Relaxed structures from a DFT study of Al(C2H5)2(CH3) adsorbed on Al-terminated Al3Ta(110)

They can include metastable forms and reference structures, such as a clean host or a free molecule. Learned potentials proposed many of the starting structures, and made any amorphous part.

A slab (Al67C5H13Ta18), relaxed in rev-vdW-DF2 with the first 48 atoms held:
103
Lattice="10.8783 0 0 -2.7196 12.8247 0 0 0 27.5" pbc="T T F"
Al 1.36 2.138 6
Al 4.079 2.138 6
Al 6.799 2.138 6
Al 9.518 2.138 6
Al -1.36 6.412 6
Al 1.36 6.412 6
Al 4.079 6.412 6
Al 6.799 6.412 6
Al -1.36 10.687 6
Al 1.36 10.687 6
Al 4.079 10.687 6
Al 6.799 10.687 6
Al 0 0 7.36
Ta 2.72 0 7.36
Al 5.439 0 7.36
Ta 8.159 0 7.36
Ta 0 4.275 7.36
Al 2.72 4.275 7.36
Ta 5.439 4.275 7.36
Al 8.159 4.275 7.36
Al 0 8.55 7.36
Ta 2.72 8.55 7.36
Al 5.439 8.55 7.36
Ta 8.159 8.55 7.36
Al 1.36 2.138 8.72
Al 4.079 2.138 8.72
Al 6.799 2.138 8.72
Al 9.518 2.138 8.72
Al -1.36 6.412 8.72
Al 1.36 6.412 8.72
Al 4.079 6.412 8.72
Al 6.799 6.412 8.72
Al -1.36 10.687 8.72
Al 1.36 10.687 8.72
Al 4.079 10.687 8.72
Al 6.799 10.687 8.72
Ta 0 0 10.079
Al 2.72 0 10.079
Ta 5.439 0 10.079
Al 8.159 0 10.079
Al 0 4.275 10.079
Ta 2.72 4.275 10.079
Al 5.439 4.275 10.079
Ta 8.159 4.275 10.079
Ta 0 8.55 10.079
Al 2.72 8.55 10.079
Ta 5.439 8.55 10.079
Al 8.159 8.55 10.079
Al 1.358 2.145 11.441
Al 4.077 2.132 11.382
Al 6.801 2.132 11.384
Al 9.522 2.145 11.428
Al 1.361 6.409 11.401
Al 4.078 6.414 11.414
Al 6.8 6.416 11.415
Al 9.517 6.41 11.4
Al -1.362 10.691 11.417
Al 1.361 10.682 11.412
Al 4.08 10.681 11.412
Al 6.8 10.69 11.415
Ta 2.729 0.007 12.775
Ta 8.152 0.01 12.785
Ta -0.001 4.264 12.834
Ta 5.44 4.275 12.773
Ta 2.721 8.548 12.79
Ta 8.159 8.553 12.792
Al 0.002 0.05 13.04
Al 2.725 4.248 13.002
Al 8.15 4.258 12.974
Al 0 8.559 13.02
Al 5.44 8.552 13.009
Al 2.72 12.793 12.978
Al 4.114 2.117 13.982
Al 6.759 2.118 13.984
Al 1.377 6.417 14.017
Al 9.507 6.412 14.018
Al 9.443 2.133 14.149
Al 4.084 6.408 14.051
Al 6.795 6.41 14.052
Al -1.359 10.701 14.054
Al 1.357 10.695 14.052
Al 4.084 10.693 14.051
Al 6.802 10.697 14.052
Al 1.432 2.089 14.193
Al 0.01 3.762 15.632
H 1.585 1.038 16.264
H 8.236 3.079 16.344
H 9.007 1.474 16.435
C 1.498 2.139 16.362
H 3.688 2.288 16.448
C 9.207 2.556 16.357
H -1.101 6.642 16.556
H 2.868 3.803 16.846
C 2.797 2.709 16.95
H 1.198 5.627 16.958
H 0.705 2.215 17.125
C 0.282 5.034 17.146
H 9.665 2.801 17.334
C -0.89 5.981 17.422
H 9.054 5.438 17.637
H 2.905 2.465 18.02
H 0.498 4.441 18.054
H -0.696 6.657 18.271

A slab (Al67C5H13Ta18), relaxed in rev-vdW-DF2 with the first 48 atoms held:
103
Lattice="10.8783 0 0 -2.7196 12.8247 0 0 0 27.5" pbc="T T F"
Al 1.36 2.138 6
Al 4.079 2.138 6
Al 6.799 2.138 6
Al 9.518 2.138 6
Al -1.36 6.412 6
Al 1.36 6.412 6
Al 4.079 6.412 6
Al 6.799 6.412 6
Al -1.36 10.687 6
Al 1.36 10.687 6
Al 4.079 10.687 6
Al 6.799 10.687 6
Al 0 0 7.36
Ta 2.72 0 7.36
Al 5.439 0 7.36
Ta 8.159 0 7.36
Ta 0 4.275 7.36
Al 2.72 4.275 7.36
Ta 5.439 4.275 7.36
Al 8.159 4.275 7.36
Al 0 8.55 7.36
Ta 2.72 8.55 7.36
Al 5.439 8.55 7.36
Ta 8.159 8.55 7.36
Al 1.36 2.138 8.72
Al 4.079 2.138 8.72
Al 6.799 2.138 8.72
Al 9.518 2.138 8.72
Al -1.36 6.412 8.72
Al 1.36 6.412 8.72
Al 4.079 6.412 8.72
Al 6.799 6.412 8.72
Al -1.36 10.687 8.72
Al 1.36 10.687 8.72
Al 4.079 10.687 8.72
Al 6.799 10.687 8.72
Ta 0 0 10.079
Al 2.72 0 10.079
Ta 5.439 0 10.079
Al 8.159 0 10.079
Al 0 4.275 10.079
Ta 2.72 4.275 10.079
Al 5.439 4.275 10.079
Ta 8.159 4.275 10.079
Ta 0 8.55 10.079
Al 2.72 8.55 10.079
Ta 5.439 8.55 10.079
Al 8.159 8.55 10.079
Al 1.358 2.135 11.414
Al 4.08 2.145 11.41
Al 6.798 2.142 11.413
Al 9.52 2.133 11.416
Al -1.358 6.415 11.398
Al 1.358 6.41 11.417
Al 4.08 6.411 11.415
Al 6.798 6.416 11.4
Al -1.363 10.68 11.427
Al 1.36 10.694 11.386
Al 4.083 10.693 11.382
Al 6.801 10.679 11.449
Ta 0.001 4.27 12.792
Ta 5.439 4.277 12.789
Ta 2.72 8.551 12.777
Ta 8.164 8.558 12.829
Ta 0.009 12.82 12.779
Ta 5.43 12.811 12.78
Al 5.439 0.032 12.974
Al 2.72 4.275 13.011
Al 8.158 4.262 13.017
Al 0.011 8.571 12.986
Al 5.435 8.576 12.984
Al 8.154 12.772 13.049
Al 1.358 2.126 14.049
Al 4.078 2.134 14.049
Al 9.518 2.124 14.05
Al -1.345 6.404 14.011
Al 6.783 6.406 14.014
Al 1.397 10.71 13.99
Al 4.043 10.712 13.982
Al 6.806 2.129 14.053
Al 1.366 6.416 14.055
Al 4.077 6.417 14.054
Al -1.283 10.725 14.147
Al 6.734 10.699 14.221
Al 8.274 9.001 15.595
C 6.56 10.501 16.343
H -0.816 11.467 16.282
H 5.51 10.151 16.351
C -1.142 10.415 16.357
H 6.019 12.62 16.358
H -0.241 9.818 16.574
H 9.055 6.899 16.783
H 7.317 7.071 16.926
C 6.655 11.922 16.926
H 7.682 12.317 16.875
C 8.267 7.632 17.05
H 7.015 9.819 17.09
H -1.764 10.419 17.271
H 6.335 11.956 17.98
C 8.439 8.053 18.514
H -1.457 8.518 18.689
H 7.674 8.781 18.83
H 8.36 7.196 19.203

A slab (Al67C5H13Ta18), relaxed in rev-vdW-DF2 with the first 48 atoms held:
103
Lattice="10.8783 0 0 -2.7196 12.8247 0 0 0 27.5" pbc="T T F"
Al 1.36 2.138 6
Al 4.079 2.138 6
Al 6.799 2.138 6
Al 9.518 2.138 6
Al -1.36 6.412 6
Al 1.36 6.412 6
Al 4.079 6.412 6
Al 6.799 6.412 6
Al -1.36 10.687 6
Al 1.36 10.687 6
Al 4.079 10.687 6
Al 6.799 10.687 6
Al 0 0 7.36
Ta 2.72 0 7.36
Al 5.439 0 7.36
Ta 8.159 0 7.36
Ta 0 4.275 7.36
Al 2.72 4.275 7.36
Ta 5.439 4.275 7.36
Al 8.159 4.275 7.36
Al 0 8.55 7.36
Ta 2.72 8.55 7.36
Al 5.439 8.55 7.36
Ta 8.159 8.55 7.36
Al 1.36 2.138 8.72
Al 4.079 2.138 8.72
Al 6.799 2.138 8.72
Al 9.518 2.138 8.72
Al -1.36 6.412 8.72
Al 1.36 6.412 8.72
Al 4.079 6.412 8.72
Al 6.799 6.412 8.72
Al -1.36 10.687 8.72
Al 1.36 10.687 8.72
Al 4.079 10.687 8.72
Al 6.799 10.687 8.72
Ta 0 0 10.079
Al 2.72 0 10.079
Ta 5.439 0 10.079
Al 8.159 0 10.079
Al 0 4.275 10.079
Ta 2.72 4.275 10.079
Al 5.439 4.275 10.079
Ta 8.159 4.275 10.079
Ta 0 8.55 10.079
Al 2.72 8.55 10.079
Ta 5.439 8.55 10.079
Al 8.159 8.55 10.079
Al 1.36 2.135 11.415
Al 4.078 2.141 11.401
Al 6.801 2.14 11.396
Al 9.516 2.136 11.414
Al 1.361 6.418 11.386
Al 4.082 6.404 11.426
Al 9.515 6.418 11.381
Al -1.359 10.694 11.412
Al 1.359 10.694 11.411
Al 4.082 10.683 11.417
Al 6.798 10.684 11.413
Al 6.797 6.404 11.453
Ta 2.719 0.002 12.789
Ta -0.003 4.276 12.777
Ta 5.436 4.282 12.836
Ta 2.711 8.543 12.776
Ta 8.169 8.54 12.78
Ta 5.441 12.822 12.79
Al 0.001 -0.001 13.008
Al 2.709 4.298 12.988
Al 8.164 4.302 12.985
Al 5.443 8.498 13.047
Al 0.001 8.583 12.973
Al 2.721 12.812 13.02
Al 4.062 2.128 14.014
Al 6.814 2.131 14.009
Al 9.524 2.138 14.049
Al -1.324 6.44 13.98
Al 1.321 6.434 13.99
Al -1.365 10.68 14.049
Al 6.798 10.678 14.046
Al 1.355 2.142 14.054
Al 4.002 6.458 14.148
Al 1.363 10.681 14.052
Al 4.08 10.674 14.053
Al 6.866 6.425 14.23
Al 5.299 4.718 15.591
H 8.105 5.846 16.348
C 3.866 6.2 16.347
C 7.063 6.221 16.345
H 3.525 7.246 16.252
H 7.652 8.327 16.366
H 6.548 1.856 16.495
H 2.977 5.602 16.608
C 7.005 7.641 16.936
H 5.987 8.059 16.895
H 4.286 2.872 17.039
H 6.587 5.545 17.084
C 5.21 3.473 17.152
H 4.522 6.234 17.233
C 6.407 2.542 17.356
H 7.353 3.096 17.473
H 7.334 7.663 17.988
H 5.05 4.077 18.065
H 6.294 1.889 18.237

A slab (Al67C5H13Ta18), relaxed in rev-vdW-DF2 with the first 48 atoms held:
103
Lattice="10.8783 0 0 -2.7196 12.8247 0 0 0 27.5" pbc="T T F"
Al 1.36 2.138 6
Al 4.079 2.138 6
Al 6.799 2.138 6
Al 9.518 2.138 6
Al -1.36 6.412 6
Al 1.36 6.412 6
Al 4.079 6.412 6
Al 6.799 6.412 6
Al -1.36 10.687 6
Al 1.36 10.687 6
Al 4.079 10.687 6
Al 6.799 10.687 6
Al 0 0 7.36
Ta 2.72 0 7.36
Al 5.439 0 7.36
Ta 8.159 0 7.36
Ta 0 4.275 7.36
Al 2.72 4.275 7.36
Ta 5.439 4.275 7.36
Al 8.159 4.275 7.36
Al 0 8.55 7.36
Ta 2.72 8.55 7.36
Al 5.439 8.55 7.36
Ta 8.159 8.55 7.36
Al 1.36 2.138 8.72
Al 4.079 2.138 8.72
Al 6.799 2.138 8.72
Al 9.518 2.138 8.72
Al -1.36 6.412 8.72
Al 1.36 6.412 8.72
Al 4.079 6.412 8.72
Al 6.799 6.412 8.72
Al -1.36 10.687 8.72
Al 1.36 10.687 8.72
Al 4.079 10.687 8.72
Al 6.799 10.687 8.72
Ta 0 0 10.079
Al 2.72 0 10.079
Ta 5.439 0 10.079
Al 8.159 0 10.079
Al 0 4.275 10.079
Ta 2.72 4.275 10.079
Al 5.439 4.275 10.079
Ta 8.159 4.275 10.079
Ta 0 8.55 10.079
Al 2.72 8.55 10.079
Ta 5.439 8.55 10.079
Al 8.159 8.55 10.079
Al 1.364 2.139 11.409
Al 4.08 2.142 11.402
Al 6.8 2.138 11.403
Al 9.522 2.133 11.414
Al -1.36 6.414 11.407
Al 1.364 6.419 11.397
Al 6.793 6.409 11.377
Al -1.361 10.692 11.412
Al 1.357 10.69 11.414
Al 4.079 10.683 11.417
Al 6.798 10.688 11.414
Al 4.081 6.411 11.475
Ta 2.718 0.005 12.792
Ta 0.007 4.276 12.774
Ta 5.45 4.283 12.825
Ta 2.705 8.544 12.774
Ta 8.156 8.549 12.788
Ta 5.441 12.819 12.794
Al 2.726 4.322 13.023
Al 8.181 4.264 12.96
Al 5.425 8.521 12.999
Al -0.008 8.564 12.991
Al 2.72 12.818 13.026
Al 8.158 12.822 13.007
Al 1.357 2.143 14.034
Al 4.065 2.139 14.031
Al 6.822 2.131 14.021
Al -1.344 6.41 14.042
Al 1.335 6.437 14.015
Al 6.852 6.401 13.975
Al 9.529 2.142 14.055
Al -1.358 10.691 14.053
Al 1.365 10.677 14.052
Al 4.073 10.67 14.058
Al 6.795 10.681 14.053
Al 4.054 6.486 14.305
Al 5.362 4.378 15.704
H 2.081 4.055 16.111
H 7.951 4.684 16.1
C 4.284 6.743 16.334
H 4.838 7.697 16.391
H 3.991 2.305 16.532
H 3.264 6.929 16.706
C 7.075 4.524 16.756
C 4.035 3.371 16.856
H 7.187 3.481 17.124
C 2.605 3.879 17.067
H 4.755 6.09 17.089
H 1.987 3.173 17.647
H 2.597 4.836 17.61
H 7.124 6.534 17.631
H 4.553 3.306 17.834
C 7.145 5.48 17.953
H 8.065 5.34 18.544
H 6.298 5.339 18.645

A slab (Al67C5H13Ta18), relaxed in rev-vdW-DF2 with the first 48 atoms held:
103
Lattice="10.8783 0 0 -2.7196 12.8247 0 0 0 27.5" pbc="T T F"
Al 1.36 2.138 6
Al 4.079 2.138 6
Al 6.799 2.138 6
Al 9.518 2.138 6
Al -1.36 6.412 6
Al 1.36 6.412 6
Al 4.079 6.412 6
Al 6.799 6.412 6
Al -1.36 10.687 6
Al 1.36 10.687 6
Al 4.079 10.687 6
Al 6.799 10.687 6
Al 0 0 7.36
Ta 2.72 0 7.36
Al 5.439 0 7.36
Ta 8.159 0 7.36
Ta 0 4.275 7.36
Al 2.72 4.275 7.36
Ta 5.439 4.275 7.36
Al 8.159 4.275 7.36
Al 0 8.55 7.36
Ta 2.72 8.55 7.36
Al 5.439 8.55 7.36
Ta 8.159 8.55 7.36
Al 1.36 2.138 8.72
Al 4.079 2.138 8.72
Al 6.799 2.138 8.72
Al 9.518 2.138 8.72
Al -1.36 6.412 8.72
Al 1.36 6.412 8.72
Al 4.079 6.412 8.72
Al 6.799 6.412 8.72
Al -1.36 10.687 8.72
Al 1.36 10.687 8.72
Al 4.079 10.687 8.72
Al 6.799 10.687 8.72
Ta 0 0 10.079
Al 2.72 0 10.079
Ta 5.439 0 10.079
Al 8.159 0 10.079
Al 0 4.275 10.079
Ta 2.72 4.275 10.079
Al 5.439 4.275 10.079
Ta 8.159 4.275 10.079
Ta 0 8.55 10.079
Al 2.72 8.55 10.079
Ta 5.439 8.55 10.079
Al 8.159 8.55 10.079
Al 1.358 2.139 11.414
Al 4.081 2.14 11.416
Al 6.798 2.135 11.403
Al 9.52 2.134 11.401
Al -1.359 6.407 11.412
Al 1.359 6.405 11.412
Al 4.081 6.415 11.415
Al 6.797 6.417 11.418
Al -1.363 10.681 11.381
Al 1.361 10.682 11.382
Al 4.083 10.695 11.427
Al 6.796 10.695 11.442
Ta 2.72 -0.001 12.772
Ta 0.001 4.273 12.789
Ta 5.439 4.279 12.794
Ta 2.711 8.559 12.781
Ta 8.166 8.559 12.78
Ta 5.437 12.813 12.832
Al 2.72 4.276 13.01
Al 8.159 4.285 13.018
Al -0.001 8.517 12.977
Al 5.441 8.601 13.045
Al -2.714 12.8 12.997
Al 2.711 12.808 12.976
Al 6.787 2.139 14.021
Al 9.533 2.142 14.018
Al 1.363 6.417 14.05
Al -1.328 10.667 13.979
Al 1.317 10.667 13.981
Al 1.364 2.133 14.051
Al 4.075 2.133 14.055
Al 4.08 6.424 14.051
Al 6.799 6.426 14.054
Al 9.514 6.419 14.052
Al 4.002 10.67 14.146
Al 6.87 10.656 14.193
Al 5.417 12.297 15.639
H 7.095 9.703 16.313
C 3.767 11.027 16.34
H 3.542 9.947 16.374
C 6.959 10.801 16.384
H -1.737 11.083 16.393
H 2.809 11.572 16.38
H -2.634 12.547 16.801
H 7.402 1.542 16.882
H 9.151 1.462 16.856
C 8.242 11.452 16.921
C 8.25 0.854 17.075
H 6.189 10.855 17.175
H 4.258 11.207 17.314
H 8.4 11.228 17.988
C 8.248 0.438 18.549
H 6.373 12.598 18.791
H 4.604 12.73 18.823
H 8.322 1.307 19.223
